Relaxed structures from a DFT study of the etch step *IrF3 + *F → IrF4(g) (the Ir is an adatom, and takes F from the terrace) on Ir(111) with 1.0 F per nm² on its terrace

They can include metastable forms and reference structures, such as a clean host or a free molecule. Learned potentials proposed many of the starting structures, and made any amorphous part.

A slab (4 F and 65 Ir atoms), relaxed in r2SCAN+rVV10 with the first 32 atoms held:
69
Lattice="10.8437 0 0 -5.4218 9.3909 0 0 0 22.5" pbc="T T F"
Ir 0 1.565 6
Ir 2.711 1.565 6
Ir 5.422 1.565 6
Ir 8.133 1.565 6
Ir -1.355 3.913 6
Ir 1.355 3.913 6
Ir 4.066 3.913 6
Ir 6.777 3.913 6
Ir -2.711 6.261 6
Ir 0 6.261 6
Ir 2.711 6.261 6
Ir 5.422 6.261 6
Ir -4.066 8.608 6
Ir -1.355 8.608 6
Ir 1.355 8.608 6
Ir 4.066 8.608 6
Ir 1.355 0.783 8.213
Ir 4.066 0.783 8.213
Ir 6.777 0.783 8.213
Ir 9.488 0.783 8.213
Ir 0 3.13 8.213
Ir 2.711 3.13 8.213
Ir 5.422 3.13 8.213
Ir 8.133 3.13 8.213
Ir -1.356 5.478 8.213
Ir 1.355 5.478 8.213
Ir 4.066 5.478 8.213
Ir 6.777 5.478 8.213
Ir -2.711 7.826 8.213
Ir 0 7.826 8.213
Ir 2.711 7.826 8.213
Ir 5.422 7.826 8.213
Ir 2.703 0.002 10.417
Ir 5.414 0.017 10.408
Ir 8.132 0.003 10.381
Ir 1.365 2.342 10.418
Ir 4.063 2.346 10.389
Ir 6.758 2.344 10.409
Ir 9.487 2.347 10.381
Ir 0.015 4.686 10.409
Ir 2.717 4.689 10.416
Ir 5.415 4.691 10.389
Ir 8.123 4.699 10.371
Ir -1.361 7.048 10.375
Ir 1.354 7.043 10.383
Ir 4.065 7.048 10.384
Ir -4.07 7.061 10.415
Ir -5.411 9.384 10.412
Ir 5.46 1.544 12.6
Ir -0.04 1.573 12.557
Ir 2.666 1.553 12.638
Ir 8.142 1.566 12.562
Ir -1.379 3.918 12.561
Ir 1.314 3.939 12.597
Ir 6.792 3.928 12.557
Ir 4.071 3.975 12.647
Ir -2.699 6.246 12.556
Ir 5.408 6.244 12.557
Ir -0.014 6.272 12.561
Ir 2.707 6.293 12.561
Ir -4.067 8.61 12.618
Ir -1.337 8.583 12.555
Ir 1.361 8.6 12.562
Ir 4.045 8.608 12.561
F -4.058 8.601 14.561
F 5.132 1.727 14.718
Ir 3.403 2.723 14.665
F 1.668 3.732 14.708
F 3.348 2.754 16.54

A slab (4 F and 65 Ir atoms), relaxed in r2SCAN+rVV10 with the first 32 atoms held:
69
Lattice="10.8437 0 0 -5.4218 9.3909 0 0 0 22.5" pbc="T T F"
Ir 0 1.565 6
Ir 2.711 1.565 6
Ir 5.422 1.565 6
Ir 8.133 1.565 6
Ir -1.355 3.913 6
Ir 1.355 3.913 6
Ir 4.066 3.913 6
Ir 6.777 3.913 6
Ir -2.711 6.261 6
Ir 0 6.261 6
Ir 2.711 6.261 6
Ir 5.422 6.261 6
Ir -4.066 8.608 6
Ir -1.355 8.608 6
Ir 1.355 8.608 6
Ir 4.066 8.608 6
Ir 1.355 0.783 8.213
Ir 4.066 0.783 8.213
Ir 6.777 0.783 8.213
Ir 9.488 0.783 8.213
Ir 0 3.13 8.213
Ir 2.711 3.13 8.213
Ir 5.422 3.13 8.213
Ir 8.133 3.13 8.213
Ir -1.356 5.478 8.213
Ir 1.355 5.478 8.213
Ir 4.066 5.478 8.213
Ir 6.777 5.478 8.213
Ir -2.711 7.826 8.213
Ir 0 7.826 8.213
Ir 2.711 7.826 8.213
Ir 5.422 7.826 8.213
Ir 2.709 0.006 10.38
Ir 8.13 0.001 10.385
Ir 10.839 0.002 10.387
Ir -1.336 2.33 10.427
Ir 6.773 2.343 10.385
Ir 1.359 2.359 10.382
Ir 0.005 4.695 10.411
Ir 2.708 4.698 10.39
Ir 5.399 4.679 10.411
Ir 8.13 4.687 10.378
Ir -1.34 7.032 10.408
Ir 1.362 7.039 10.416
Ir 4.057 7.034 10.39
Ir 6.769 7.045 10.373
Ir -0.002 9.389 10.386
Ir 4.037 2.345 10.452
Ir -4.069 8.556 12.533
Ir 0.002 1.593 12.588
Ir 2.697 1.561 12.586
Ir 5.434 1.55 12.568
Ir 8.128 1.561 12.57
Ir -1.395 3.909 12.56
Ir 1.306 3.929 12.613
Ir 4.115 3.9 12.602
Ir 6.791 3.912 12.561
Ir -2.731 6.257 12.558
Ir -0.047 6.291 12.597
Ir 5.433 6.266 12.558
Ir -1.365 8.614 12.559
Ir 1.353 8.641 12.565
Ir 4.06 8.601 12.561
Ir 2.718 6.329 12.653
F 1.396 1.379 14.302
F 3.763 4.076 14.71
Ir 2.035 5.075 14.663
F 0.299 6.08 14.713
F 1.989 5.081 16.541

A slab (4 F and 65 Ir atoms), relaxed in r2SCAN+rVV10 with the first 32 atoms held:
69
Lattice="10.8437 0 0 -5.4218 9.3909 0 0 0 22.5" pbc="T T F"
Ir 0 1.565 6
Ir 2.711 1.565 6
Ir 5.422 1.565 6
Ir 8.133 1.565 6
Ir -1.355 3.913 6
Ir 1.355 3.913 6
Ir 4.066 3.913 6
Ir 6.777 3.913 6
Ir -2.711 6.261 6
Ir 0 6.261 6
Ir 2.711 6.261 6
Ir 5.422 6.261 6
Ir -4.066 8.608 6
Ir -1.355 8.608 6
Ir 1.355 8.608 6
Ir 4.066 8.608 6
Ir 1.355 0.783 8.213
Ir 4.066 0.783 8.213
Ir 6.777 0.783 8.213
Ir 9.488 0.783 8.213
Ir 0 3.13 8.213
Ir 2.711 3.13 8.213
Ir 5.422 3.13 8.213
Ir 8.133 3.13 8.213
Ir -1.356 5.478 8.213
Ir 1.355 5.478 8.213
Ir 4.066 5.478 8.213
Ir 6.777 5.478 8.213
Ir -2.711 7.826 8.213
Ir 0 7.826 8.213
Ir 2.711 7.826 8.213
Ir 5.422 7.826 8.213
Ir 2.706 0.003 10.371
Ir 5.42 0.002 10.381
Ir 8.13 0.002 10.377
Ir 10.838 0.002 10.387
Ir 9.483 2.349 10.381
Ir 1.356 2.36 10.391
Ir 4.062 2.37 10.412
Ir 6.772 2.352 10.38
Ir 0.009 4.692 10.414
Ir 2.71 4.697 10.396
Ir 5.407 4.709 10.442
Ir 8.129 4.697 10.385
Ir -1.342 7.034 10.407
Ir 1.365 7.038 10.411
Ir 4.072 7.03 10.421
Ir 6.756 7.036 10.408
Ir 2.706 1.541 12.557
Ir 0 1.567 12.562
Ir 5.43 1.552 12.559
Ir 8.132 1.565 12.566
Ir -1.382 3.898 12.56
Ir 1.296 3.876 12.647
Ir 4.093 3.867 12.601
Ir 6.803 3.893 12.56
Ir -2.709 6.264 12.555
Ir -0.041 6.286 12.597
Ir 2.687 6.333 12.633
Ir 5.438 6.278 12.615
Ir -4.063 8.633 12.554
Ir -1.371 8.623 12.557
Ir 1.349 8.643 12.558
Ir 4.054 8.63 12.556
F 5.405 6.304 14.552
F 3.782 4.038 14.694
Ir 2.077 5.071 14.653
F 0.345 6.086 14.706
F 2.011 5.099 16.528

A molecule (4 F and 1 Ir atoms, net moment 3 μB), relaxed in r2SCAN+rVV10:
5
pbc="F F F"
Ir 0 0 0
F -0.879 -1.547 0.463
F 1.599 -0.908 0.004
F -1.599 0.908 -0.004
F 0.879 1.547 -0.463

A slab (4 F and 65 Ir atoms), relaxed in r2SCAN+rVV10 with the first 32 atoms held:
69
Lattice="10.8437 0 0 -5.4218 9.3909 0 0 0 22.5" pbc="T T F"
Ir 0 1.565 6
Ir 2.711 1.565 6
Ir 5.422 1.565 6
Ir 8.133 1.565 6
Ir -1.355 3.913 6
Ir 1.355 3.913 6
Ir 4.066 3.913 6
Ir 6.777 3.913 6
Ir -2.711 6.261 6
Ir 0 6.261 6
Ir 2.711 6.261 6
Ir 5.422 6.261 6
Ir -4.066 8.608 6
Ir -1.355 8.608 6
Ir 1.355 8.608 6
Ir 4.066 8.608 6
Ir 1.355 0.783 8.213
Ir 4.066 0.783 8.213
Ir 6.777 0.783 8.213
Ir 9.488 0.783 8.213
Ir 0 3.13 8.213
Ir 2.711 3.13 8.213
Ir 5.422 3.13 8.213
Ir 8.133 3.13 8.213
Ir -1.356 5.478 8.213
Ir 1.355 5.478 8.213
Ir 4.066 5.478 8.213
Ir 6.777 5.478 8.213
Ir -2.711 7.826 8.213
Ir 0 7.826 8.213
Ir 2.711 7.826 8.213
Ir 5.422 7.826 8.213
Ir 2.707 0.002 10.384
Ir 5.423 0.019 10.397
Ir 8.132 0.015 10.408
Ir 10.841 0.003 10.386
Ir 1.352 2.348 10.386
Ir 9.471 2.341 10.419
Ir 4.066 2.351 10.405
Ir 6.776 2.37 10.415
Ir -0.004 4.697 10.376
Ir 2.723 4.687 10.415
Ir 5.421 4.694 10.42
Ir 8.124 4.696 10.393
Ir 4.063 7.044 10.383
Ir 6.773 7.045 10.386
Ir -1.354 7.05 10.38
Ir 1.353 7.053 10.375
Ir 2.684 1.549 12.56
Ir 5.406 1.538 12.571
Ir 8.165 1.541 12.613
Ir 0.014 1.563 12.569
Ir -1.327 3.927 12.554
Ir 1.34 3.919 12.563
Ir 4.02 3.931 12.608
Ir 6.796 3.924 12.645
Ir -2.709 6.278 12.55
Ir -0.001 6.261 12.561
Ir 2.7 6.272 12.564
Ir 5.422 6.297 12.56
Ir -4.064 8.609 12.568
Ir -1.355 8.607 12.56
Ir 1.35 8.579 12.555
Ir 4.077 8.595 12.565
F 7.735 1.58 14.756
Ir 5.978 2.549 14.812
F 4.276 3.611 14.753
F 7.015 4.245 14.814
F 5.065 1.058 15.543

A slab (4 F and 65 Ir atoms), relaxed in r2SCAN+rVV10 with the first 32 atoms held:
69
Lattice="10.8437 0 0 -5.4218 9.3909 0 0 0 22.5" pbc="T T F"
Ir 0 1.565 6
Ir 2.711 1.565 6
Ir 5.422 1.565 6
Ir 8.133 1.565 6
Ir -1.355 3.913 6
Ir 1.355 3.913 6
Ir 4.066 3.913 6
Ir 6.777 3.913 6
Ir -2.711 6.261 6
Ir 0 6.261 6
Ir 2.711 6.261 6
Ir 5.422 6.261 6
Ir -4.066 8.608 6
Ir -1.355 8.608 6
Ir 1.355 8.608 6
Ir 4.066 8.608 6
Ir 1.355 0.783 8.213
Ir 4.066 0.783 8.213
Ir 6.777 0.783 8.213
Ir 9.488 0.783 8.213
Ir 0 3.13 8.213
Ir 2.711 3.13 8.213
Ir 5.422 3.13 8.213
Ir 8.133 3.13 8.213
Ir -1.356 5.478 8.213
Ir 1.355 5.478 8.213
Ir 4.066 5.478 8.213
Ir 6.777 5.478 8.213
Ir -2.711 7.826 8.213
Ir 0 7.826 8.213
Ir 2.711 7.826 8.213
Ir 5.422 7.826 8.213
Ir 1.353 2.349 10.383
Ir 4.068 2.354 10.38
Ir 6.774 2.352 10.386
Ir 9.485 2.351 10.389
Ir -0.004 4.697 10.389
Ir 2.709 4.703 10.404
Ir 5.418 4.71 10.403
Ir 8.128 4.698 10.398
Ir -1.36 7.043 10.386
Ir 1.371 7.035 10.421
Ir 4.071 7.041 10.419
Ir 6.763 7.039 10.402
Ir -2.716 9.386 10.381
Ir 0.005 9.388 10.378
Ir 2.725 9.381 10.421
Ir 5.414 9.39 10.404
Ir 0.009 1.586 12.562
Ir 2.716 1.562 12.563
Ir 5.421 1.559 12.564
Ir 8.121 1.581 12.567
Ir -1.356 3.913 12.572
Ir 1.342 3.895 12.562
Ir 4.067 3.87 12.552
Ir 6.784 3.906 12.572
Ir 2.672 6.238 12.599
Ir -2.702 6.259 12.572
Ir -0.019 6.262 12.567
Ir 5.433 6.254 12.616
Ir -4.029 8.63 12.552
Ir -1.35 8.612 12.563
Ir 1.336 8.62 12.564
Ir 4.067 8.654 12.599
F 3.081 6.062 14.693
F 4.42 8.387 14.693
Ir 5.029 6.488 14.988
F 5.469 4.684 15.405
F -4.034 7.014 15.405

A slab (4 F and 65 Ir atoms, net moment 1.2 μB), relaxed in r2SCAN+rVV10 with the first 32 atoms held:
69
Lattice="10.8437 0 0 -5.4218 9.3909 0 0 0 22.5" pbc="T T F"
Ir 0 1.565 6
Ir 2.711 1.565 6
Ir 5.422 1.565 6
Ir 8.133 1.565 6
Ir -1.355 3.913 6
Ir 1.355 3.913 6
Ir 4.066 3.913 6
Ir 6.777 3.913 6
Ir -2.711 6.261 6
Ir 0 6.261 6
Ir 2.711 6.261 6
Ir 5.422 6.261 6
Ir -4.066 8.608 6
Ir -1.355 8.608 6
Ir 1.355 8.608 6
Ir 4.066 8.608 6
Ir 1.355 0.783 8.213
Ir 4.066 0.783 8.213
Ir 6.777 0.783 8.213
Ir 9.488 0.783 8.213
Ir 0 3.13 8.213
Ir 2.711 3.13 8.213
Ir 5.422 3.13 8.213
Ir 8.133 3.13 8.213
Ir -1.356 5.478 8.213
Ir 1.355 5.478 8.213
Ir 4.066 5.478 8.213
Ir 6.777 5.478 8.213
Ir -2.711 7.826 8.213
Ir 0 7.826 8.213
Ir 2.711 7.826 8.213
Ir 5.422 7.826 8.213
Ir 1.352 2.349 10.383
Ir 4.067 2.353 10.381
Ir 6.775 2.352 10.387
Ir 9.485 2.35 10.39
Ir -0.004 4.697 10.39
Ir 2.709 4.702 10.401
Ir 5.419 4.709 10.403
Ir 8.128 4.698 10.395
Ir -1.36 7.043 10.387
Ir 1.369 7.036 10.419
Ir 4.069 7.042 10.415
Ir 6.764 7.039 10.403
Ir -2.716 9.388 10.381
Ir 0.003 9.389 10.379
Ir 2.724 9.383 10.419
Ir 5.415 9.39 10.401
Ir 0.008 1.584 12.562
Ir 2.715 1.563 12.563
Ir 5.42 1.561 12.564
Ir 8.122 1.58 12.567
Ir -1.357 3.913 12.57
Ir 1.343 3.897 12.562
Ir 4.067 3.875 12.552
Ir 6.783 3.907 12.568
Ir 2.676 6.24 12.593
Ir -2.703 6.258 12.568
Ir -0.018 6.263 12.567
Ir 5.427 6.258 12.616
Ir -4.033 8.626 12.552
Ir -1.352 8.612 12.564
Ir 1.336 8.62 12.563
Ir 4.067 8.649 12.593
F 3.07 6.099 14.726
F 4.385 8.378 14.726
Ir 4.978 6.517 15.077
F 5.349 4.727 15.503
F 6.714 7.092 15.502

A slab (4 F and 65 Ir atoms), relaxed in r2SCAN+rVV10 with the first 32 atoms held:
69
Lattice="10.8437 0 0 -5.4218 9.3909 0 0 0 22.5" pbc="T T F"
Ir 0 1.565 6
Ir 2.711 1.565 6
Ir 5.422 1.565 6
Ir 8.133 1.565 6
Ir -1.355 3.913 6
Ir 1.355 3.913 6
Ir 4.066 3.913 6
Ir 6.777 3.913 6
Ir -2.711 6.261 6
Ir 0 6.261 6
Ir 2.711 6.261 6
Ir 5.422 6.261 6
Ir -4.066 8.608 6
Ir -1.355 8.608 6
Ir 1.355 8.608 6
Ir 4.066 8.608 6
Ir 1.355 0.783 8.213
Ir 4.066 0.783 8.213
Ir 6.777 0.783 8.213
Ir 9.488 0.783 8.213
Ir 0 3.13 8.213
Ir 2.711 3.13 8.213
Ir 5.422 3.13 8.213
Ir 8.133 3.13 8.213
Ir -1.356 5.478 8.213
Ir 1.355 5.478 8.213
Ir 4.066 5.478 8.213
Ir 6.777 5.478 8.213
Ir -2.711 7.826 8.213
Ir 0 7.826 8.213
Ir 2.711 7.826 8.213
Ir 5.422 7.826 8.213
Ir 5.414 0.007 10.394
Ir -1.353 2.35 10.377
Ir 1.356 2.366 10.415
Ir 4.06 2.353 10.393
Ir 6.771 2.351 10.385
Ir -0.006 4.7 10.383
Ir 2.701 4.7 10.439
Ir 5.415 4.698 10.392
Ir 8.122 4.698 10.393
Ir -4.049 7.033 10.43
Ir -1.363 7.047 10.392
Ir 1.348 7.047 10.382
Ir 4.051 7.034 10.414
Ir -5.413 9.387 10.376
Ir -2.693 9.381 10.429
Ir 2.71 9.388 10.377
Ir -1.379 3.866 12.531
Ir 0.004 6.259 12.479
Ir 1.384 8.651 12.531
Ir -0.006 1.55 12.563
Ir 2.708 1.566 12.578
Ir 5.425 1.582 12.566
Ir 8.136 1.562 12.562
Ir 1.337 3.897 12.62
Ir 4.074 3.909 12.578
Ir 6.764 3.901 12.565
Ir -2.725 6.243 12.618
Ir 2.717 6.284 12.618
Ir 5.42 6.263 12.578
Ir -4.075 8.613 12.575
Ir -1.347 8.629 12.617
Ir 4.077 8.62 12.563
F 0.7 4.384 14.788
F -1.983 5.923 14.777
Ir -0.006 6.261 14.845
F 1.968 6.595 14.797
F -0.701 8.139 14.784
